Relaxed structures from a DFT study of Au substituting for Si at the Σ5 (310)[001] symmetric tilt grain boundary in diamond-cubic Si

They can include metastable forms and reference structures, such as a clean host or a free molecule. Learned potentials proposed many of the starting structures, and made any amorphous part.

A periodic cell (AuSi143, net moment 1 μB), relaxed in r2SCAN:
144
Lattice="5.4442 8.6081 0 -5.4442 8.6081 0 0 0 31.271" pbc="T T T"
Si -0.73 3.425 0.385
Si -0.73 12.036 0.384
Si -2.535 10.483 0.908
Si 2.908 10.482 0.91
Si -1.739 5.468 0.984
Si -1.743 14.077 0.985
Si -0.311 7.242 1.699
Si -0.317 15.854 1.691
Si 1.067 3.022 1.891
Si 1.068 11.633 1.89
Si -1.62 9.034 2.555
Si 3.819 9.033 2.561
Si 2.342 4.774 2.742
Si 2.346 13.385 2.74
Si 1.019 6.514 3.523
Si 1.019 15.129 3.503
Si -0.263 2.081 3.571
Si -0.26 10.691 3.57
Si -3.018 8.217 4.31
Si 2.428 8.213 4.326
Si -1.661 3.845 4.368
Si -1.662 12.453 4.367
Si -0.321 5.593 5.234
Si -0.317 14.208 5.208
Si -4.352 9.888 5.288
Si 1.088 9.888 5.292
Si -1.691 7.316 6.064
Si 3.771 7.313 6.074
Si -3.012 11.632 6.113
Si 2.436 11.63 6.113
Si 1.049 13.356 6.931
Si 1.054 4.74 6.964
Si -0.317 9.011 6.961
Si 5.151 9.01 6.97
Si -3.036 6.452 7.811
Si 2.424 6.45 7.822
Si -1.657 10.759 7.821
Si 3.808 10.759 7.814
Si -0.29 3.87 8.709
Si -4.397 8.149 8.702
Si 1.054 8.16 8.663
Si -0.306 12.505 8.66
Si -3.023 9.88 9.527
Si 2.394 9.911 9.481
Si -1.672 5.598 9.552
Si -1.691 14.176 9.587
Si 1.102 11.683 10.344
Si 1.054 2.954 10.444
Si -0.279 7.291 10.386
Si -0.335 15.92 10.421
Si 3.688 9.022 11.206
Si -1.572 9.081 11.194
Si 2.417 13.388 11.316
Si 2.42 4.649 11.354
Si -0.236 10.85 12.047
Si -0.447 2.135 12.089
Si 1.009 6.358 12.126
Si 1.044 15.129 12.157
Si 2.319 8.113 12.882
Si -2.938 8.245 12.868
Si -1.69 3.892 13.076
Si -1.6 12.466 13.108
Si 1.064 9.875 13.722
Au -4.366 9.95 13.763
Si -0.318 5.629 13.938
Si -0.297 14.317 13.946
Si 3.723 7.506 14.63
Si -1.687 7.441 14.654
Si 2.793 11.106 14.73
Si -2.382 10.934 14.79
Si 4.591 9.637 15.22
Si -0.619 9.434 15.303
Si 0.758 5.173 15.999
Si 0.717 13.839 16.034
Si -2.898 6.754 16.538
Si 2.542 6.771 16.531
Si 1.763 3.116 16.588
Si 1.693 11.794 16.65
Si 0.287 1.39 17.294
Si 0.344 9.974 17.374
Si -1.049 5.59 17.509
Si -1.082 14.223 17.527
Si -3.842 8.204 18.17
Si 1.644 8.187 18.217
Si -2.339 3.852 18.375
Si -2.345 12.452 18.362
Si -1.021 2.1 19.143
Si 0.263 6.533 19.202
Si -1.031 10.707 19.15
Si 0.258 15.153 19.204
Si -2.451 9.014 19.944
Si 1.659 4.768 19.997
Si 3.027 9.009 19.97
Si 1.659 13.386 19.998
Si 0.317 3.016 20.85
Si 0.32 11.625 20.848
Si -1.104 7.34 20.911
Si 4.359 7.335 20.934
Si -2.442 5.598 21.747
Si 3.007 5.593 21.745
Si -3.773 9.903 21.71
Si 1.676 9.905 21.71
Si -1.06 3.867 22.565
Si -5.15 8.21 22.617
Si 0.285 8.21 22.599
Si -1.057 12.472 22.566
Si 1.633 6.464 23.446
Si -3.806 6.463 23.456
Si -2.414 10.767 23.451
Si 3.029 10.77 23.453
Si 0.289 4.718 24.296
Si -1.059 9.061 24.335
Si 4.383 9.063 24.34
Si 0.289 13.325 24.298
Si 1.673 3.023 25.193
Si -2.439 7.332 25.158
Si 3 7.332 25.153
Si 1.674 11.632 25.196
Si -1.097 5.59 25.982
Si -1.1 14.199 25.979
Si 0.316 1.305 26.056
Si 0.316 9.911 26.053
Si -3.788 8.154 26.902
Si 1.655 8.154 26.902
Si -2.437 12.525 26.95
Si -2.436 3.918 26.951
Si 0.256 6.39 27.701
Si 0.255 14.999 27.698
Si -1.026 2.222 27.761
Si -1.026 10.829 27.758
Si -2.348 9.082 28.529
Si 3.095 9.082 28.528
Si 1.615 4.733 28.712
Si 1.615 13.342 28.712
Si -1.072 7.331 29.383
Si 4.371 7.331 29.38
Si 0.308 2.944 29.578
Si 0.308 11.552 29.577
Si -3.709 9.774 30.284
Si 1.734 9.773 30.285
Si -2.914 6.181 30.362
Si 2.53 6.18 30.36
Si -4.72 7.732 30.886
Si 0.726 7.73 30.89

A periodic cell (AuSi143, net moment 1 μB), relaxed in r2SCAN:
144
Lattice="5.4442 8.6081 0 -5.4442 8.6081 0 0 0 31.271" pbc="T T T"
Si -0.723 3.433 0.382
Si -0.723 12.04 0.385
Si -2.528 10.489 0.908
Si 2.916 10.49 0.905
Si -1.732 5.476 0.984
Si -1.731 14.084 0.986
Si -0.302 7.252 1.694
Si -0.303 15.864 1.692
Si 1.079 3.038 1.886
Si 1.081 11.645 1.888
Si -1.601 9.048 2.557
Si 3.84 9.051 2.556
Si 2.357 4.786 2.744
Si 2.359 13.395 2.743
Si 1.04 6.537 3.512
Si 1.042 15.149 3.506
Si -0.242 2.098 3.57
Si -0.242 10.706 3.572
Si -2.987 8.235 4.318
Si 2.45 8.237 4.316
Si -1.637 3.866 4.367
Si -1.638 12.473 4.368
Si -0.296 5.623 5.223
Si -0.298 14.234 5.21
Si -4.318 9.914 5.282
Si 1.117 9.912 5.291
Si -1.649 7.347 6.078
Si 3.793 7.35 6.067
Si -2.981 11.659 6.119
Si 2.465 11.654 6.114
Si 1.086 4.783 6.945
Si 1.083 13.389 6.924
Si -0.254 0.429 6.96
Si -0.267 9.045 6.98
Si -3.003 6.481 7.817
Si 2.442 6.501 7.816
Si -1.611 10.795 7.824
Si 3.856 10.786 7.801
Si -0.259 3.921 8.677
Si -4.352 8.193 8.698
Si 1.087 8.205 8.714
Si -0.261 12.546 8.657
Si -2.978 9.922 9.527
Si 2.495 9.938 9.505
Si -1.645 5.623 9.561
Si -1.643 14.246 9.553
Si 1.168 11.692 10.313
Si 1.127 3.052 10.371
Si -0.295 7.338 10.425
Si -0.281 15.968 10.42
Si 2.487 4.724 11.308
Si -2.991 4.783 11.333
Si -1.619 9.113 11.268
Si 3.82 9.105 11.267
Si -0.159 10.842 11.998
Si -0.256 2.285 12.098
Si 1.046 6.403 12.123
Si 1.06 15.119 12.157
Si 2.375 8.148 12.87
Si -3.067 8.299 12.96
Si -1.497 12.475 12.976
Si -1.625 3.939 13.099
Si 1.123 9.907 13.715
Si -4.487 9.973 13.872
Si -0.282 14.286 13.92
Si -0.306 5.724 13.955
Si 3.672 7.399 14.64
Si -1.71 7.538 14.691
Au -2.515 11.127 14.724
Si 2.906 11.072 14.734
Si -0.612 9.55 15.259
Si 4.605 9.45 15.3
Si 0.699 5.128 16.023
Si 0.729 13.801 16.006
Si 2.504 6.677 16.543
Si -2.917 6.751 16.547
Si 1.553 2.982 16.627
Si 1.732 11.765 16.629
Si 0.163 1.262 17.398
Si 0.346 9.968 17.351
Si -1.098 5.567 17.534
Si -1.097 14.133 17.501
Si -3.881 8.133 18.218
Si 1.616 8.143 18.198
Si -2.396 12.353 18.293
Si -2.37 3.823 18.397
Si -1.054 10.652 19.133
Si -1.104 2.051 19.203
Si 0.24 6.5 19.203
Si 0.21 15.072 19.212
Si 1.633 4.713 19.96
Si -2.468 8.963 19.955
Si 2.958 8.953 19.994
Si 1.619 13.332 20.019
Si 0.292 2.974 20.854
Si -1.126 7.29 20.923
Si 4.32 7.287 20.934
Si 0.275 11.574 20.852
Si 2.972 5.54 21.73
Si -3.792 9.865 21.714
Si 1.623 9.855 21.73
Si -2.469 5.553 21.755
Si -1.081 3.829 22.572
Si 0.247 8.162 22.619
Si -1.088 12.433 22.57
Si 0.267 16.778 22.61
Si 1.607 6.419 23.442
Si -3.828 6.43 23.46
Si -2.441 10.731 23.458
Si 3.002 10.732 23.452
Si 0.264 4.683 24.303
Si -1.088 9.028 24.349
Si 4.363 9.03 24.336
Si 0.266 13.293 24.296
Si 2.982 7.298 25.145
Si 1.654 2.994 25.2
Si -2.465 7.302 25.167
Si 1.656 11.605 25.196
Si -1.113 5.566 25.987
Si -1.114 14.173 25.98
Si 0.296 1.277 26.055
Si 0.299 9.886 26.055
Si -3.807 8.133 26.909
Si 1.643 8.131 26.897
Si -2.452 3.895 26.952
Si -2.45 12.503 26.951
Si 0.245 6.371 27.7
Si 0.24 14.977 27.7
Si -1.037 2.204 27.761
Si -1.035 10.813 27.761
Si -2.357 9.068 28.528
Si 3.086 9.065 28.523
Si 1.61 4.721 28.714
Si 1.608 13.329 28.714
Si -1.077 7.321 29.38
Si 4.365 7.32 29.38
Si 0.303 2.933 29.575
Si 0.303 11.541 29.577
Si -3.708 9.77 30.287
Si 1.735 9.768 30.284
Si -2.918 6.173 30.36
Si 2.527 6.171 30.363
Si -4.72 7.728 30.881
Si 0.725 7.726 30.884

A periodic cell (AuSi143, net moment 1 μB), relaxed in r2SCAN:
144
Lattice="5.4442 8.6081 0 -5.4442 8.6081 0 0 0 31.271" pbc="T T T"
Si -0.731 3.414 0.385
Si -0.732 12.021 0.383
Si -2.538 10.47 0.91
Si 2.908 10.468 0.908
Si -1.744 5.456 0.985
Si -1.743 14.063 0.984
Si -0.316 7.232 1.69
Si -0.316 15.835 1.697
Si 1.062 3.005 1.892
Si 1.06 11.61 1.889
Si -1.633 9.012 2.556
Si 3.814 9.012 2.555
Si 2.337 4.757 2.738
Si 2.333 13.363 2.736
Si 1.008 6.497 3.508
Si 1.005 15.098 3.52
Si -0.272 2.058 3.568
Si -0.27 10.665 3.568
Si -3.03 8.189 4.315
Si 2.421 8.189 4.317
Si -1.68 3.815 4.362
Si -1.675 12.425 4.364
Si -0.343 5.571 5.203
Si -0.335 14.171 5.23
Si -4.372 9.856 5.288
Si 1.076 9.854 5.287
Si -1.704 7.283 6.067
Si 3.744 7.283 6.076
Si -3.027 11.598 6.105
Si 2.419 11.595 6.112
Si 1.022 4.709 6.917
Si -0.319 8.973 6.96
Si 5.127 8.978 6.971
Si 1.033 13.307 6.957
Si -3.055 6.414 7.815
Si 2.374 6.407 7.804
Si -1.663 10.719 7.806
Si 3.775 10.719 7.818
Si -0.317 3.856 8.655
Si -4.415 8.118 8.696
Si 1.015 8.107 8.69
Si -0.318 12.439 8.696
Si -3.028 9.85 9.506
Si 2.388 9.837 9.508
Si -1.726 14.138 9.543
Si -1.71 5.539 9.559
Si 1.072 2.98 10.336
Si -0.35 7.258 10.417
Si 1.051 11.542 10.409
Si -0.38 15.86 10.38
Si 3.743 9.021 11.233
Si 2.416 4.638 11.326
Si -1.705 9.009 11.257
Si 2.392 13.25 11.313
Si -0.325 2.183 12.019
Si 1.007 6.345 12.115
Si 0.933 14.922 12.073
Si -0.304 10.717 12.168
Si -3.235 8.087 12.799
Si 2.343 8.081 12.892
Si -1.643 3.842 13.063
Si -1.657 12.412 13.121
Si -4.471 9.849 13.695
Si 1.103 9.793 13.841
Si -0.347 5.66 13.922
Si -0.332 14.224 13.946
Si -1.803 7.47 14.468
Si 3.712 7.413 14.647
Si -2.687 10.97 14.706
Si 2.926 11.019 14.75
Si 4.702 9.459 15.266
Au -0.781 9.453 15.373
Si 0.734 5.233 16.008
Si 0.781 13.859 16.005
Si -2.844 6.843 16.502
Si 1.712 3.162 16.629
Si 2.547 6.767 16.555
Si 1.841 11.859 16.64
Si 0.306 1.378 17.336
Si 0.437 10.121 17.342
Si -1.03 5.686 17.525
Si -1.031 14.235 17.513
Si -3.791 8.229 18.193
Si 1.674 8.27 18.188
Si -2.311 12.469 18.35
Si -2.27 3.929 18.395
Si -0.965 10.747 19.142
Si -0.995 2.141 19.154
Si 0.313 6.61 19.196
Si 0.295 15.172 19.202
Si -2.388 9.052 19.944
Si 1.697 4.818 19.978
Si 3.05 9.048 19.967
Si 1.69 13.415 20.008
Si 0.363 3.056 20.842
Si -1.064 7.371 20.918
Si 4.39 7.372 20.924
Si 0.347 11.662 20.863
Si -2.407 5.629 21.749
Si 3.037 5.629 21.738
Si -3.729 9.939 21.702
Si 1.699 9.932 21.713
Si -1.028 3.892 22.559
Si -5.115 8.243 22.605
Si 0.315 8.237 22.609
Si -1.033 12.508 22.573
Si 1.659 6.486 23.444
Si -3.779 6.492 23.453
Si -2.385 10.796 23.454
Si 3.058 10.794 23.45
Si 0.314 4.74 24.294
Si -1.037 9.084 24.339
Si 4.41 9.084 24.333
Si 0.315 13.355 24.302
Si 3.026 7.352 25.15
Si 1.693 3.042 25.193
Si -2.418 7.354 25.16
Si 1.695 11.652 25.192
Si -1.079 5.605 25.978
Si -1.081 14.217 25.982
Si 0.335 1.321 26.055
Si 0.338 9.93 26.055
Si -3.774 8.167 26.903
Si 1.673 8.166 26.897
Si -2.419 3.932 26.95
Si -2.42 12.54 26.95
Si 0.271 6.402 27.697
Si 0.269 15.012 27.702
Si -1.015 2.231 27.758
Si -1.014 10.839 27.757
Si -2.336 9.09 28.53
Si 3.109 9.089 28.528
Si 1.625 4.739 28.711
Si 1.624 13.348 28.71
Si -1.065 7.334 29.379
Si 4.38 7.335 29.385
Si 0.316 2.948 29.578
Si 0.316 11.556 29.576
Si -3.707 9.772 30.283
Si 1.738 9.773 30.279
Si -2.906 6.182 30.36
Si 2.537 6.182 30.361
Si -4.713 7.728 30.893
Si 0.729 7.729 30.887
